Relaxed point defects in TeSe (P1)

Each is one defect in a periodic cell, named by the atoms that it adds and removes. Nearby atoms may have rearranged, and its site needn't be the most stable one. Unless it was free, the lattice is the bulk crystal's, which may come from another functional.

One interstitial S atom (SSe24Te24, charge -2), loosely relaxed in r2SCAN+rVV10:
49
Lattice="10.8462 -3.7906 0.0062 -1.976 -11.4612 0.0257 1.9919 3.6527 -10.9935" pbc="T T T"
Te 10.772 -3.859 -10.974
S 3.774 -6.178 -10.907
Te 2.251 -3.563 -10.869
Te 4.298 -0.109 -10.933
Te 0.31 -7.875 -10.715
Se 7.018 -7.023 -9.3
Se 6.88 0.758 -9.185
Se 9.277 -10.748 -9.063
Se 9.065 -2.977 -9.128
Se 4.855 -2.939 -9.091
Se 2.562 0.668 -9.079
Se 2.392 -7.283 -9.006
Se 11.232 -6.655 -9.018
Te 6.943 -8.804 -7.413
Te 4.698 -4.945 -7.351
Te 8.966 -4.915 -7.345
Te 0.413 -4.807 -7.291
Te 6.918 -1.047 -7.27
Te 2.579 -1.281 -7.232
Te 11.228 -1.094 -7.2
Te 2.452 -9.01 -7.053
Te 4.367 -7.698 -5.356
Te 8.72 -7.71 -5.423
Te 10.843 -4.032 -5.377
Te 6.515 -3.931 -5.371
Te 6.742 -11.422 -5.301
Te 2.196 -3.799 -5.324
Te 0.266 -7.685 -5.248
Te 4.345 -0.293 -5.211
Se 2.832 -6.538 -3.622
Se 0.565 -10.859 -3.452
Se 7.009 -6.749 -3.548
Se 0.408 -2.964 -3.508
Se 4.864 -3.004 -3.498
Se 9.274 -3.042 -3.5
Se 5.005 -10.646 -3.373
Se 9.315 -10.428 -3.424
Se 5.647 -12.393 -1.884
Se 2.539 -1.183 -1.858
Se 7.075 -8.379 -1.82
Se 4.933 -4.782 -1.793
Se 9.185 -4.693 -1.778
Se 0.567 -4.642 -1.778
Se 9.572 -12.07 -1.719
Se 2.612 -8.274 -1.659
Te 2.72 -11.899 -0.583
Te 6.694 -3.872 -0.081
Te 7.007 -11.364 0.018
Te 4.501 -7.485 -0.007

One interstitial S atom (SSe24Te24), relaxed in r2SCAN+rVV10:
49
Lattice="10.8462 -3.7906 0.0062 -1.976 -11.4612 0.0257 1.9919 3.6527 -10.9935" pbc="T T T"
Te 6.463 -3.946 -10.953
Te 12.757 -0.332 -10.957
Te 4.255 -0.173 -10.957
Te 8.587 -0.224 -10.978
Te 8.824 -7.795 -10.947
Te 2.071 -3.543 -10.906
Se 3.277 -6.424 -9.913
Se 7.005 -7.009 -9.179
Se 9.117 -10.827 -9.118
Se 11.124 -6.541 -9.053
Se 4.827 -3.001 -9.077
Se 9.041 -3.047 -9.113
Se 2.528 0.63 -9.101
Se 6.896 0.65 -9.101
S 1.817 -7.442 -8.64
Te 6.965 -8.807 -7.284
Te 4.77 -4.943 -7.298
Te 8.988 -4.929 -7.262
Te 0.322 -4.693 -7.302
Te 2.562 -1.237 -7.267
Te 11.152 -1.203 -7.255
Te 6.899 -1.209 -7.238
Te 2.619 -9.139 -7.04
Te 6.713 -11.566 -5.287
Te 0.102 -7.764 -5.3
Te 4.375 -7.806 -5.253
Te 8.709 -7.673 -5.318
Te 6.486 -3.962 -5.288
Te 10.861 -3.973 -5.315
Te 2.16 -3.86 -5.305
Te 4.402 -0.293 -5.269
Se 9.292 -10.492 -3.483
Se 2.708 -6.773 -3.455
Se 6.952 -6.794 -3.464
Se 9.25 -2.971 -3.497
Se 0.487 -2.942 -3.478
Se 0.686 -10.782 -3.442
Se 5.02 -10.753 -3.386
Se 4.819 -3.015 -3.428
Se 9.127 -4.729 -1.855
Se 5.329 -12.513 -1.8
Se 7.056 -8.499 -1.795
Se 2.761 -8.435 -1.75
Se 0.548 -4.681 -1.771
Se 4.859 -4.74 -1.762
Se 2.675 -1.056 -1.835
Se 9.461 -12.117 -1.728
Te 2.66 -11.751 -0.238
Te 8.724 -7.563 0.01

One interstitial S atom (SSe24Te24, charge +2), loosely relaxed in r2SCAN+rVV10:
49
Lattice="10.8462 -3.7906 0.0062 -1.976 -11.4612 0.0257 1.9919 3.6527 -10.9935" pbc="T T T"
Te 8.85 0.075 -10.856
Se 2.689 -6.967 -9.151
Se 8.948 -3.172 -9.188
Se 6.935 0.828 -9.186
Se 9.285 -10.721 -9.111
Se 7.011 -6.97 -9.148
Se 11.339 -6.92 -9.145
Se 4.79 -3.373 -9.142
Se 2.285 0.808 -8.955
Te 6.859 -1.121 -7.404
Te 7.004 -8.859 -7.263
Te 2.68 -8.831 -7.293
Te 0.471 -5.014 -7.301
Te 8.978 -5.026 -7.319
Te 2.461 -1.241 -7.335
Te 11.165 -1.233 -7.336
Te 4.732 -5.109 -7.231
Te 6.638 -11.566 -5.365
Te 2.212 -3.901 -5.358
Te 10.787 -3.912 -5.395
Te 6.473 -3.789 -5.382
Te 4.356 -0.174 -5.388
Te 0.153 -7.818 -5.334
Te 4.475 -7.846 -5.318
Te 8.776 -7.759 -5.338
Se 4.79 -2.527 -3.812
Se 0.5 -2.851 -3.561
Se 0.639 -10.674 -3.546
Se 4.981 -10.671 -3.489
Se 9.336 -10.664 -3.49
Se 2.733 -7.013 -3.472
Se 7.056 -6.868 -3.501
Se 9.16 -2.883 -3.534
Se 2.72 -8.789 -1.883
Se 9.184 -4.594 -1.855
Se 2.668 -0.875 -1.851
Se 5.079 -12.363 -1.779
Se 9.357 -12.379 -1.808
Se 7.119 -8.578 -1.843
Se 0.473 -4.484 -1.84
Se 5.232 -4.418 -1.825
S 3.756 -5.378 -0.553
Te 2.414 -11.474 0.016
Te 6.779 -11.446 0.008
Te 4.463 -8.047 -0.004
Te 0.195 -7.714 0.007
Te 8.716 -7.607 0.001
Te 2.059 -3.435 -0.039
Te 0.066 -0.003 -0.049

One interstitial S atom (SSe24Te24, charge -1, atomic moments summing to 0.6 μB), relaxed in r2SCAN+rVV10:
49
Lattice="10.8462 -3.7906 0.0062 -1.976 -11.4612 0.0257 1.9919 3.6527 -10.9935" pbc="T T T"
Te 10.801 -3.88 -10.976
Te 4.276 -0.153 -10.958
Te 2.154 -3.58 -10.923
Te 0.257 -7.859 -10.835
Se 6.973 -7.006 -9.249
Se 9.319 -10.743 -9.081
Se 11.201 -6.721 -9.053
Se 4.855 -2.976 -9.126
Se 9.116 -2.999 -9.12
Se 2.574 0.696 -9.104
Se 6.893 0.667 -9.111
Se 2.529 -7.286 -8.993
Te 6.978 -8.828 -7.38
Te 4.723 -4.96 -7.373
Te 0.44 -4.892 -7.326
Te 9.032 -4.914 -7.318
Te 2.557 -1.247 -7.246
Te 6.907 -1.169 -7.239
Te 11.253 -1.099 -7.214
Te 2.503 -8.981 -7.054
Te 4.422 -7.703 -5.351
Te 8.749 -7.72 -5.399
Te 6.491 -3.938 -5.357
Te 2.211 -3.819 -5.361
Te 6.731 -11.478 -5.321
Te 10.838 -3.949 -5.336
Te 0.245 -7.694 -5.243
Te 4.337 -0.295 -5.226
Se 2.899 -6.51 -3.639
Se 5.016 -10.57 -3.462
Se 9.283 -10.457 -3.456
Se 7.084 -6.735 -3.526
Se 0.46 -2.954 -3.532
Se 4.868 -2.998 -3.488
Se 9.233 -2.958 -3.471
Se 0.673 -10.859 -3.381
Se 5.343 -12.32 -1.884
Se 7.115 -8.394 -1.814
Se 2.719 -8.218 -1.764
Se 4.966 -4.755 -1.786
Se 0.575 -4.648 -1.826
Se 9.249 -4.621 -1.765
Se 2.572 -1.212 -1.839
Se 9.47 -12.097 -1.748
Te 2.542 -11.934 -0.189
Te 6.856 -11.4 -0.005
S 1.726 -9.709 -0.012
Te 4.531 -7.471 -0.026
Te 6.666 -3.828 -0.019

One interstitial S atom (SSe24Te24, charge +1, atomic moments summing to 0.7 μB), loosely relaxed in r2SCAN+rVV10:
49
Lattice="10.8462 -3.7906 0.0062 -1.976 -11.4612 0.0257 1.9919 3.6527 -10.9935" pbc="T T T"
Te 8.733 -7.728 -10.964
Te 4.053 -0.108 -10.922
Te 8.957 0.131 -10.845
Se 4.77 -3.306 -9.163
Se 8.943 -3.178 -9.196
Se 6.97 0.821 -9.217
Se 9.276 -10.641 -9.06
Se 2.673 -6.971 -9.14
Se 6.952 -6.93 -9.14
Se 11.331 -6.921 -9.122
Se 2.274 0.867 -9.037
Te 2.463 -1.125 -7.369
Te 6.853 -1.086 -7.41
Te 2.625 -8.876 -7.325
Te 6.975 -8.835 -7.253
Te 0.501 -5.012 -7.274
Te 8.99 -5.011 -7.325
Te 11.058 -1.125 -7.296
Te 4.728 -5.056 -7.243
Te 6.634 -11.54 -5.359
Te 10.807 -3.909 -5.391
Te 6.512 -3.796 -5.414
Te 4.338 -0.14 -5.405
Te 4.422 -7.88 -5.345
Te 0.09 -7.824 -5.319
Te 8.79 -7.79 -5.341
Te 2.22 -3.9 -5.314
Se 4.857 -2.596 -3.729
Se 0.603 -10.722 -3.505
Se 9.274 -10.661 -3.474
Se 4.938 -10.614 -3.497
Se 2.676 -7.053 -3.503
Se 7.085 -6.913 -3.504
Se 0.5 -2.934 -3.503
Se 9.165 -2.894 -3.524
Se 5.521 -4.385 -1.966
Se 2.659 -8.806 -1.876
Se 9.306 -12.37 -1.787
Se 5.069 -12.293 -1.777
Se 7.122 -8.61 -1.833
Se 0.462 -4.608 -1.81
Se 9.242 -4.579 -1.821
Se 2.646 -0.925 -1.825
S 3.961 -5.334 -0.841
Te 2.389 -11.482 0.014
Te -1.867 -11.45 0.025
Te 4.395 -8.075 0.004
Te 0.157 -7.703 0.006
Te 8.735 -7.628 0.014
